Relaxed structures: Cu2MoSe4

Shear strain was applied to Cu2MoSe4 between [100] and [001]. The strain is the decrease of the right angle between them, in hundredths of a radian. Indices refer to the conventional cell of the ordered crystal (I-42m). Only the atoms relaxed in the strained cells.

Cu2MoSe4 (I-42m), relaxed in r2SCAN+rVV10 (VASP):
{"group": "I-42m", "cell": {"a": 5.512, "c": 10.735}, "sites": [["Cu", "4c", 0, 0.5, 0], ["Mo", "2a", 0, 0, 0], ["Se", "8i", 0.2438, 0.2438, 0.869]]}

Cu2MoSe4 (I-42m), relaxed in rev-vdW-DF2 (VASP):
{"group": "I-42m", "cell": {"a": 5.525, "c": 10.689}, "sites": [["Cu", "4c", 0, 0.5, 0], ["Mo", "2a", 0, 0, 0], ["Se", "8i", 0.2436, 0.2436, 0.8662]]}

Cu2MoSe4 (I-42m), relaxed in LDA (GPAW):
{"group": "I-42m", "cell": {"a": 5.405, "c": 10.365}, "sites": [["Cu", "4c", 0, 0.5, 0], ["Mo", "2a", 0, 0, 0], ["Se", "8i", 0.246, 0.246, 0.8645]]}

Cu2MoSe4 (I-42m), +1.2% shear strain between [100] and [001], relaxed in r2SCAN+rVV10 (VASP):
{"group": "C2", "cell": {"a": 12.009, "b": 5.512, "c": 5.512, "beta": 116.63}, "sites": [["Cu", "2a", 0, 0.5, 0], ["Cu", "2b", 0, 0.9995, 0.5], ["Mo", "2a", 0, 0.0001, 0], ["Se", "4c", 0.1309, 0.2439, 0.3722], ["Se", "4c", 0.1312, 0.7562, 0.8847]]}

Cu2MoSe4 (I-42m), +1.2% shear strain between [100] and [001], relaxed in rev-vdW-DF2 (VASP):
{"group": "C2", "cell": {"a": 11.974, "b": 5.525, "c": 5.525, "beta": 116.79}, "sites": [["Cu", "2a", 0, 0.5, 0], ["Cu", "2b", 0, 0.9994, 0.5], ["Mo", "2a", 0, 0.0002, 0], ["Se", "4c", 0.1336, 0.2437, 0.3747], ["Se", "4c", 0.1339, 0.7565, 0.8878]]}

Cu2MoSe4 (I-42m), +1.2% shear strain between [100] and [001], relaxed in LDA (GPAW):
{"group": "C2", "cell": {"a": 11.633, "b": 5.405, "c": 5.405, "beta": 116.99}, "sites": [["Cu", "2a", 0, 0.5, 0], ["Cu", "2b", 0, 0.9997, 0.5], ["Mo", "2a", 0, 0.0001, 0], ["Se", "4c", 0.1354, 0.246, 0.3786], ["Se", "4c", 0.1356, 0.7541, 0.8869]]}

Cu2MoSe4 (I-42m), +2.4% shear strain between [100] and [001], relaxed in r2SCAN+rVV10 (VASP):
{"group": "C2", "cell": {"a": 11.95, "b": 5.512, "c": 5.512, "beta": 116.08}, "sites": [["Cu", "2a", 0, 0.5, 0], ["Cu", "2b", 0, 0.999, 0.5], ["Mo", "2a", 0, 0.0003, 0], ["Se", "4c", 0.1307, 0.244, 0.3695], ["Se", "4c", 0.1313, 0.7563, 0.8823]]}

Cu2MoSe4 (I-42m), +2.4% shear strain between [100] and [001], relaxed in rev-vdW-DF2 (VASP):
{"group": "C2", "cell": {"a": 11.915, "b": 5.525, "c": 5.525, "beta": 116.25}, "sites": [["Cu", "2a", 0, 0.5, 0], ["Cu", "2b", 0, 0.9989, 0.5], ["Mo", "2a", 0, 0.0003, 0], ["Se", "4c", 0.1335, 0.2438, 0.372], ["Se", "4c", 0.1341, 0.7566, 0.8853]]}

Cu2MoSe4 (I-42m), +2.4% shear strain between [100] and [001], relaxed in LDA (GPAW):
{"group": "C2", "cell": {"a": 11.576, "b": 5.405, "c": 5.405, "beta": 116.45}, "sites": [["Cu", "2a", 0, 0.5, 0], ["Cu", "2b", 0, 0.9993, 0.5], ["Mo", "2a", 0, 0.0002, 0], ["Se", "4c", 0.1353, 0.2461, 0.3758], ["Se", "4c", 0.1357, 0.7542, 0.8842]]}

Cu2MoSe4 (I-42m), +3.6% shear strain between [100] and [001], relaxed in r2SCAN+rVV10 (VASP):
{"group": "C2", "cell": {"a": 11.892, "b": 5.512, "c": 5.512, "beta": 115.53}, "sites": [["Cu", "2a", 0, 0.5, 0], ["Cu", "2b", 0, 0.9985, 0.5], ["Mo", "2a", 0, 0.0005, 0], ["Se", "4c", 0.1305, 0.2441, 0.3669], ["Se", "4c", 0.1314, 0.7563, 0.8799]]}

Cu2MoSe4 (I-42m), +3.6% shear strain between [100] and [001], relaxed in rev-vdW-DF2 (VASP):
{"group": "C2", "cell": {"a": 11.856, "b": 5.525, "c": 5.526, "beta": 115.7}, "sites": [["Cu", "2a", 0, 0.5001, 0], ["Cu", "2b", 0, 0.9984, 0.5], ["Mo", "2a", 0, 0.0005, 0], ["Se", "4c", 0.1333, 0.2439, 0.3693], ["Se", "4c", 0.1342, 0.7566, 0.8829]]}

Cu2MoSe4 (I-42m), +3.6% shear strain between [100] and [001], relaxed in LDA (GPAW):
{"group": "C2", "cell": {"a": 11.519, "b": 5.405, "c": 5.406, "beta": 115.91}, "sites": [["Cu", "2a", 0, 0.5, 0], ["Cu", "2b", 0, 0.999, 0.5], ["Mo", "2a", 0, 0.0003, 0], ["Se", "4c", 0.1351, 0.2462, 0.373], ["Se", "4c", 0.1357, 0.7542, 0.8815]]}
